Relaxed structures: Pmn21 Cu2ZnSiS4(010) on R-3m Bi2Se3(0001)

2 cells of Cu2ZnSiS4(010) on 6 of Bi2Se3(0001), with [100] along [10-10]; the film is strained by +2.0% and −1.4% in the plane and +0.1% along its normal. The learned potential PET-MAD placed the film on the substrate, for up to three pairs of terminations. DFT then relaxed up to 6 Å on each side of the interface, with the rest of the substrate held and the rest of the film rigid, and the same atoms of each slab alone.

The interface (36 Bi, 24 Cu, 48 S, 54 Se, 12 Si and 12 Zn atoms), relaxed in r2SCAN+rVV10:
186
Lattice="0 7.1838 0 -12.4427 0 0 0 0 60.48" pbc="T T F"
Se -12.434 0.007 7.093
Se -8.287 0.007 7.093
Se -4.139 0.007 7.093
Se -10.361 3.599 7.093
Se -6.213 3.599 7.093
Se -2.066 3.599 7.093
Bi -10.363 1.204 8.632
Bi -6.215 1.204 8.632
Bi -2.067 1.204 8.632
Bi -12.436 4.795 8.632
Bi -8.289 4.795 8.632
Bi -4.141 4.795 8.632
Se -12.438 2.398 10.568
Se -8.29 2.398 10.568
Se -4.143 2.398 10.568
Se -10.364 5.99 10.568
Se -6.216 5.99 10.568
Se -2.069 5.99 10.568
Bi -8.295 0 12.487
Bi -4.148 0 12.487
Bi 0 0 12.487
Bi -10.369 3.592 12.487
Bi -6.221 3.592 12.487
Bi -2.074 3.592 12.487
Se -10.369 1.197 14.046
Se -6.221 1.197 14.046
Se -2.074 1.197 14.046
Se -8.295 4.789 14.046
Se -4.148 4.789 14.046
Se 0 4.789 14.046
Se -8.295 2.395 16.793
Se -4.148 2.395 16.793
Se 0 2.395 16.793
Se -10.369 5.986 16.793
Se -6.221 5.986 16.793
Se -2.074 5.986 16.793
Bi -8.295 0 18.352
Bi -4.148 0 18.352
Bi 0 0 18.352
Bi -10.369 3.592 18.352
Bi -6.221 3.592 18.352
Bi -2.074 3.592 18.352
Se -10.369 1.197 20.287
Se -6.221 1.197 20.287
Se -2.074 1.197 20.287
Se -8.295 4.789 20.287
Se -4.148 4.789 20.287
Se 0 4.789 20.287
Bi -8.295 2.395 22.223
Bi -4.148 2.395 22.223
Bi 0 2.395 22.223
Bi -10.369 5.986 22.223
Bi -6.221 5.986 22.223
Bi -2.074 5.986 22.223
Se -8.295 0 23.781
Se -4.148 0 23.781
Se 0 0 23.781
Se -10.369 3.592 23.781
Se -6.221 3.592 23.781
Se -2.074 3.592 23.781
Se -10.369 1.197 26.528
Se -6.221 1.197 26.528
Se -2.074 1.197 26.528
Se -8.295 4.789 26.528
Se -4.148 4.789 26.528
Se 0 4.789 26.528
Bi -8.295 2.395 28.087
Bi -4.148 2.395 28.087
Bi 0 2.395 28.087
Bi -10.369 5.986 28.087
Bi -6.221 5.986 28.087
Bi -2.074 5.986 28.087
Se -10.36 3.59 30.013
Se -6.216 3.588 30.027
Se -2.094 3.585 30.017
Se -12.435 7.176 30.016
Se -8.316 7.171 30.008
Se -4.141 7.179 29.996
Bi -6.237 1.169 31.912
Bi -2.065 1.171 31.935
Bi -0.018 4.764 31.93
Bi -10.376 1.195 31.95
Bi -8.286 4.767 31.953
Bi -4.153 4.79 31.96
Se -4.172 2.378 33.399
Se -10.395 5.969 33.434
Se -8.266 2.373 33.486
Se -0.017 2.378 33.52
Se -2.047 5.97 33.517
Se -6.234 5.973 33.554
S -10.133 0.641 36.238
S -10.133 4.054 36.23
S -3.911 0.615 36.257
S -3.911 4.085 36.271
Cu -12.265 0.573 36.766
Cu -6.047 0.551 36.756
Cu -12.265 4.115 36.761
Cu -6.048 4.132 36.765
S -7.283 2.342 37.217
S -1.078 2.345 37.232
Si -9.463 2.349 37.317
Si -3.254 2.347 37.318
Zn -9.484 5.937 37.434
S -7.104 5.936 37.53
Zn -3.236 5.944 37.483
S -0.862 5.936 37.515
S -10.155 2.346 39.349
Zn -6.294 2.344 39.35
S -3.943 2.342 39.351
Zn -0.067 2.344 39.357
Si -6.325 5.936 39.536
Si -0.095 5.935 39.527
S -10.391 5.936 39.578
S -4.178 5.936 39.605
Cu -9.35 0.561 40.518
Cu -3.124 0.566 40.52
Cu -9.347 4.128 40.519
Cu -3.124 4.119 40.518
S -7.079 0.478 40.566
S -0.853 0.475 40.562
S -7.077 4.209 40.567
S -0.853 4.212 40.563
Cu -6.258 0.523 42.711
Cu -0.036 0.523 42.711
S -10.189 0.634 42.66
S -3.968 0.634 42.66
S -10.187 4.053 42.659
S -3.966 4.053 42.659
Cu -6.253 4.162 42.713
Cu -0.031 4.162 42.713
Si -9.436 2.343 43.719
S -7.286 2.344 43.657
Si -3.215 2.343 43.719
S -1.064 2.344 43.657
Zn -9.452 5.935 43.848
Zn -3.231 5.935 43.848
S -7.087 5.935 43.897
S -0.866 5.935 43.897
S -10.197 2.345 45.716
S -3.976 2.345 45.716
Zn -6.338 2.344 45.771
Zn -0.117 2.344 45.771
Si -6.329 5.937 45.895
Si -0.107 5.937 45.895
S -10.399 5.936 45.96
S -4.178 5.936 45.96
Cu -9.366 0.574 46.904
Cu -3.145 0.574 46.904
Cu -9.365 4.116 46.904
Cu -3.144 4.116 46.904
S -7.079 0.462 46.955
S -0.858 0.462 46.955
S -7.077 4.227 46.957
S -0.856 4.227 46.957
S -10.192 0.621 49.04
S -3.97 0.621 49.04
S -10.19 4.077 49.039
S -3.969 4.077 49.039
Cu -6.248 0.52 49.097
Cu -0.026 0.52 49.097
Cu -6.245 4.171 49.101
Cu -0.024 4.171 49.101
S -7.285 2.346 50.016
S -1.064 2.346 50.016
Si -9.434 2.349 50.062
Si -3.212 2.349 50.062
Zn -9.415 5.941 50.264
S -7.058 5.939 50.29
Zn -3.194 5.941 50.264
S -0.837 5.939 50.29
S -10.215 2.348 52.053
S -3.994 2.348 52.053
Zn -6.392 2.352 52.173
Zn -0.171 2.352 52.173
Si -6.359 5.942 52.332
Si -0.138 5.942 52.332
S -10.41 5.938 52.406
S -4.188 5.938 52.406
Cu -9.117 0.537 52.73
Cu -2.896 0.537 52.73
Cu -9.113 4.157 52.734
Cu -2.892 4.157 52.734
S -7.032 0.471 53.404
S -0.811 0.471 53.404
S -7.029 4.229 53.409
S -0.808 4.229 53.409

The strained slab of Pmn21 Cu2ZnSiS4(010) alone (24 Cu, 48 S, 12 Si and 12 Zn atoms), relaxed in r2SCAN+rVV10:
96
Lattice="0 7.1838 0 -12.4427 0 0 0 0 30.24" pbc="T T F"
S -10.146 0.618 6.521
S -3.925 0.618 6.521
S -10.147 4.056 6.522
S -3.925 4.056 6.522
Cu -12.245 0.556 7.165
Cu -6.024 0.556 7.165
Cu -12.246 4.116 7.166
Cu -6.025 4.116 7.166
S -7.302 2.336 7.527
S -1.081 2.336 7.527
Si -9.482 2.337 7.598
Si -3.261 2.336 7.598
Zn -9.499 5.929 7.751
Zn -3.278 5.929 7.751
S -7.108 5.928 7.858
S -0.887 5.928 7.858
S -10.166 2.336 9.639
S -3.945 2.336 9.639
Zn -6.3 2.337 9.665
Zn -0.079 2.337 9.664
S -10.403 5.928 9.902
Si -6.332 5.928 9.861
S -4.181 5.928 9.902
Si -0.11 5.928 9.861
Cu -9.359 0.562 10.829
Cu -3.137 0.562 10.829
Cu -9.358 4.109 10.828
Cu -3.136 4.109 10.828
S -7.086 0.475 10.885
S -0.864 0.475 10.885
S -7.085 4.198 10.886
S -0.864 4.198 10.886
Cu -6.264 0.513 13.024
Cu -0.042 0.513 13.024
S -10.195 0.624 12.973
S -3.974 0.624 12.973
S -10.193 4.043 12.971
S -3.972 4.043 12.971
Cu -6.258 4.152 13.026
Cu -0.037 4.152 13.026
Si -9.442 2.333 14.032
S -7.292 2.334 13.97
Si -3.221 2.333 14.032
S -1.07 2.334 13.97
Zn -9.458 5.925 14.16
S -7.093 5.925 14.209
Zn -3.237 5.925 14.16
S -0.872 5.925 14.209
S -10.203 2.335 16.029
S -3.982 2.335 16.029
Zn -6.344 2.335 16.084
Zn -0.123 2.335 16.084
Si -6.335 5.927 16.207
Si -0.113 5.927 16.207
S -10.405 5.926 16.273
S -4.184 5.926 16.273
Cu -9.372 0.564 17.216
Cu -3.151 0.564 17.216
Cu -9.371 4.106 17.217
Cu -3.149 4.106 17.217
S -7.085 0.452 17.268
S -0.864 0.452 17.268
S -7.083 4.217 17.269
S -0.862 4.217 17.269
Cu -6.254 0.51 19.41
Cu -0.032 0.51 19.41
S -10.198 0.612 19.353
S -3.976 0.612 19.353
S -10.196 4.068 19.352
S -3.974 4.068 19.352
Cu -6.251 4.161 19.414
Cu -0.029 4.161 19.414
S -7.291 2.337 20.329
S -1.07 2.337 20.329
Si -9.439 2.339 20.375
Si -3.218 2.339 20.375
Zn -9.421 5.931 20.577
S -7.064 5.929 20.602
Zn -3.2 5.931 20.577
S -0.843 5.929 20.602
S -10.221 2.338 22.366
S -3.999 2.338 22.366
Zn -6.398 2.342 22.486
Zn -0.176 2.342 22.486
Si -6.365 5.932 22.645
Si -0.144 5.932 22.645
S -10.415 5.929 22.719
S -4.194 5.929 22.719
Cu -9.123 0.527 23.043
Cu -2.902 0.527 23.043
Cu -9.119 4.147 23.046
Cu -2.897 4.147 23.046
S -7.038 0.462 23.717
S -0.817 0.462 23.717
S -7.035 4.219 23.722
S -0.814 4.219 23.722
